Relaxed structures: I-42d CdSnAs2(101) on P42/mnm TiO2(100)

2 cells of CdSnAs2(101) on 6 of TiO2(100), with [010] along [001]; the film is strained by +2.2% and −3.4% in the plane and +1.0% along its normal. The learned potential PET-MAD placed the film on the substrate, for up to three pairs of terminations. DFT then relaxed up to 6 Å on each side of the interface, with the rest of the substrate held and the rest of the film rigid, and the same atoms of each slab alone.

The interface (40 As, 20 Cd, 96 O, 20 Sn and 48 Ti atoms), relaxed in r2SCAN+rVV10:
224
Lattice="5.9148 0 0 0 13.7624 0 0 0 60.48" pbc="T T F"
O 2.956 1.715 6.666
O 5.913 1.715 6.666
O 2.956 6.302 6.666
O 5.913 6.302 6.666
O 2.956 10.89 6.666
O 5.913 10.89 6.666
Ti 1.475 2.211 7.641
Ti 4.433 2.211 7.641
Ti 1.475 6.798 7.641
Ti 4.433 6.798 7.641
Ti 1.475 11.386 7.641
Ti 4.433 11.386 7.641
O 0.003 3.413 8.423
O 2.96 3.413 8.423
O 0.003 8 8.423
O 2.96 8 8.423
O 0.003 12.588 8.423
O 2.96 12.588 8.423
O 1.48 1.005 9.009
O 4.437 1.005 9.009
O 1.48 5.592 9.009
O 4.437 5.592 9.009
O 1.48 10.18 9.009
O 4.437 10.18 9.009
Ti 2.948 4.555 9.883
Ti 5.905 4.555 9.883
Ti 2.948 9.142 9.883
Ti 5.905 9.142 9.883
Ti 2.948 13.73 9.883
Ti 5.905 13.73 9.883
O 1.478 3.74 10.778
O 4.436 3.74 10.778
O 1.478 8.327 10.778
O 4.436 8.327 10.778
O 1.478 12.915 10.778
O 4.436 12.915 10.778
O 0.001 1.45 11.292
O 2.958 1.45 11.292
O 0.001 6.037 11.292
O 2.958 6.037 11.292
O 0.001 10.625 11.292
O 2.958 10.625 11.292
Ti 1.479 2.294 12.196
Ti 4.436 2.294 12.196
Ti 1.479 6.881 12.196
Ti 4.436 6.881 12.196
Ti 1.479 11.469 12.196
Ti 4.436 11.469 12.196
O 0 3.192 13.094
O 2.957 3.192 13.094
O 0 7.779 13.094
O 2.957 7.779 13.094
O 0 12.367 13.094
O 2.957 12.367 13.094
O 1.479 0.898 13.592
O 4.436 0.898 13.592
O 1.479 5.485 13.592
O 4.436 5.485 13.592
O 1.479 10.073 13.592
O 4.436 10.073 13.592
Ti 0 0 14.49
Ti 2.957 0 14.49
Ti 0 4.588 14.49
Ti 2.957 4.588 14.49
Ti 0 9.175 14.49
Ti 2.957 9.175 14.49
O 1.479 3.689 15.388
O 4.436 3.689 15.388
O 1.479 8.277 15.388
O 4.436 8.277 15.388
O 1.479 12.864 15.388
O 4.436 12.864 15.388
O 0 1.396 15.886
O 2.957 1.396 15.886
O 0 5.983 15.886
O 2.957 5.983 15.886
O 0 10.571 15.886
O 2.957 10.571 15.886
Ti 1.479 2.294 16.784
Ti 4.436 2.294 16.784
Ti 1.479 6.881 16.784
Ti 4.436 6.881 16.784
Ti 1.479 11.469 16.784
Ti 4.436 11.469 16.784
O 0 3.192 17.682
O 2.957 3.192 17.682
O 0 7.779 17.682
O 2.957 7.779 17.682
O 0 12.367 17.682
O 2.957 12.367 17.682
O 1.479 0.898 18.18
O 4.436 0.898 18.18
O 1.479 5.485 18.18
O 4.436 5.485 18.18
O 1.479 10.073 18.18
O 4.436 10.073 18.18
Ti 0 0 19.078
Ti 2.957 0 19.078
Ti 0 4.588 19.078
Ti 2.957 4.588 19.078
Ti 0 9.175 19.078
Ti 2.957 9.175 19.078
O 1.481 3.726 19.995
O 4.437 3.733 19.994
O 1.481 8.311 19.979
O 4.434 8.312 19.969
O 1.48 12.904 19.966
O 4.434 12.904 19.962
O 0.002 1.426 20.526
O 2.96 1.43 20.526
O 0.01 6.034 20.491
O 2.95 6.038 20.486
O 0 10.589 20.489
O 2.952 10.592 20.487
Ti 1.482 6.893 21.346
Ti 1.48 2.24 21.409
Ti 4.434 2.24 21.434
Ti 4.434 6.879 21.37
Ti 1.49 11.442 21.39
Ti 4.412 11.445 21.397
O 2.955 12.473 22.244
O 5.909 12.474 22.185
O 0.004 3.292 22.283
O 2.962 3.284 22.301
O 2.961 7.895 22.263
O 5.914 7.885 22.26
O 1.497 5.705 22.831
O 4.43 5.687 22.786
O 4.438 10.273 22.84
O 1.479 1.067 22.878
O 4.447 1.08 22.884
O 1.474 10.277 22.853
Ti 2.938 4.544 23.615
Ti 0.03 4.58 23.565
Ti 0.002 9.099 23.632
Ti 5.89 13.618 23.585
Ti 2.953 9.1 23.652
Ti 2.898 13.674 23.758
O 1.42 12.97 24.544
O 1.468 4.037 24.596
O 4.463 4.174 24.647
O 1.473 8.573 24.609
O 4.439 8.612 24.633
O 4.472 12.964 24.551
As 3.098 1.305 26.19
Cd 4.868 3.03 26.577
Cd 4.378 12.977 27.111
As 3.088 10.7 27.383
As 0.72 4.389 27.776
Sn 1.819 2.062 28.313
As 3.26 6.675 28.593
Sn 4.492 8.933 28.658
As 0.348 13.677 28.847
Sn 1.855 11.655 29.516
Sn 4.836 4.796 29.638
As 3.425 2.659 30.301
As 0.472 9.545 30.281
Cd 1.992 7.408 30.858
Cd 4.852 0.549 30.975
As 3.322 12.26 31.621
As 0.411 5.438 31.679
Cd 1.877 3.327 32.312
Cd 4.834 10.208 32.312
As 0.401 1.256 33.049
As 3.358 8.137 33.049
Sn 4.817 6.054 33.696
Sn 1.859 12.935 33.696
As 3.364 3.98 34.393
As 0.406 10.861 34.393
Sn 4.819 1.906 35.084
Sn 1.861 8.787 35.084
As 0.4 6.706 35.733
As 3.357 13.588 35.733
Cd 1.875 4.635 36.471
Cd 4.832 11.517 36.471
As 0.382 2.558 37.145
As 3.339 9.44 37.145
Cd 1.877 0.481 37.82
Cd 4.834 7.362 37.82
As 3.358 5.291 38.557
As 0.401 12.173 38.557
Sn 4.817 3.208 39.204
Sn 1.859 10.089 39.204
As 3.364 1.134 39.901
As 0.406 8.015 39.901
Sn 1.861 5.941 40.592
Sn 4.819 12.822 40.592
As 0.4 3.861 41.241
As 3.357 10.742 41.241
Cd 1.875 1.79 41.98
Cd 4.832 8.671 41.98
As 3.339 6.594 42.653
As 0.382 13.475 42.653
Cd 4.834 4.517 43.328
Cd 1.877 11.398 43.328
As 3.358 2.446 44.065
As 0.401 9.327 44.065
Sn 4.817 0.362 44.712
Sn 1.859 7.244 44.712
As 0.406 5.17 45.409
As 3.364 12.051 45.409
Sn 1.861 3.095 46.1
Sn 4.819 9.977 46.1
As 0.4 1.015 46.75
As 3.357 7.896 46.75
Cd 4.832 5.825 47.488
Cd 1.875 12.706 47.488
As 3.36 3.746 48.151
As 0.382 10.637 48.17
Cd 1.846 8.532 48.798
Cd 4.963 1.798 48.92
As 0.437 6.434 49.527
As 3.45 13.411 49.469
Sn 4.791 11.278 50.24
Sn 1.911 4.351 50.251
As 3.33 9.202 50.862
Sn 1.544 0.191 51.09
As 0.318 2.447 51.206
Sn 4.853 7.135 51.575
As 3.605 4.889 52.217
As 0.161 12.166 52.362
Cd 1.372 9.815 52.517
Cd 1.85 6.387 53.287
As 5.904 7.992 53.807

The strained slab of I-42d CdSnAs2(101) alone (40 As, 20 Cd and 20 Sn atoms), relaxed in r2SCAN+rVV10:
80
Lattice="5.9148 0 0 0 13.7624 0 0 0 40.96" pbc="T T F"
As 2.935 1.18 6.551
Cd 4.779 2.795 7.08
Cd 4.311 13.118 7.859
As 3.102 10.767 8.035
As 0.631 4.269 8.152
Sn 1.882 2.024 8.796
As 3.268 6.707 9.169
Sn 4.463 8.975 9.32
As 0.359 13.727 9.5
Sn 4.856 4.794 10.126
Sn 1.815 11.664 10.148
As 3.381 2.719 10.838
As 0.484 9.521 10.9
Cd 2.002 7.369 11.455
Cd 4.796 0.627 11.578
As 0.383 5.425 12.22
As 3.318 12.288 12.21
Cd 1.866 3.342 12.891
Cd 4.823 10.223 12.891
As 0.39 1.271 13.628
As 3.347 8.153 13.628
Sn 4.806 6.069 14.275
Sn 1.848 12.95 14.275
As 3.353 3.995 14.972
As 0.395 10.877 14.972
Sn 4.807 1.921 15.663
Sn 1.85 8.802 15.663
As 0.389 6.722 16.312
As 3.346 13.603 16.312
Cd 1.864 4.651 17.051
Cd 4.821 11.532 17.051
As 0.371 2.574 17.724
As 3.328 9.455 17.724
Cd 1.866 0.496 18.399
Cd 4.823 7.378 18.399
As 3.347 5.307 19.136
As 0.39 12.188 19.136
Sn 4.806 3.223 19.783
Sn 1.848 10.104 19.783
As 3.353 1.15 20.48
As 0.395 8.031 20.48
Sn 1.85 5.957 21.172
Sn 4.807 12.838 21.172
As 0.389 3.876 21.821
As 3.346 10.757 21.821
Cd 1.864 1.805 22.559
Cd 4.821 8.686 22.559
As 3.328 6.609 23.233
As 0.371 13.49 23.233
Cd 4.823 4.532 23.908
Cd 1.866 11.413 23.908
As 3.347 2.461 24.645
As 0.39 9.342 24.645
Sn 4.806 0.378 25.292
Sn 1.848 7.259 25.292
As 0.395 5.185 25.989
As 3.353 12.067 25.989
Sn 1.85 3.111 26.68
Sn 4.807 9.992 26.68
As 0.389 1.03 27.329
As 3.346 7.912 27.329
Cd 4.821 5.841 28.067
Cd 1.864 12.722 28.067
As 3.348 3.761 28.731
As 0.371 10.652 28.749
Cd 1.835 8.547 29.377
Cd 4.952 1.813 29.5
As 3.439 13.426 30.048
As 0.426 6.449 30.107
Sn 1.9 4.367 30.831
Sn 4.78 11.294 30.82
As 3.319 9.218 31.441
Sn 1.532 0.207 31.669
As 0.307 2.462 31.785
Sn 4.842 7.151 32.154
As 3.594 4.904 32.796
As 0.15 12.181 32.941
Cd 1.361 9.83 33.096
Cd 1.839 6.402 33.866
As 5.892 8.007 34.386
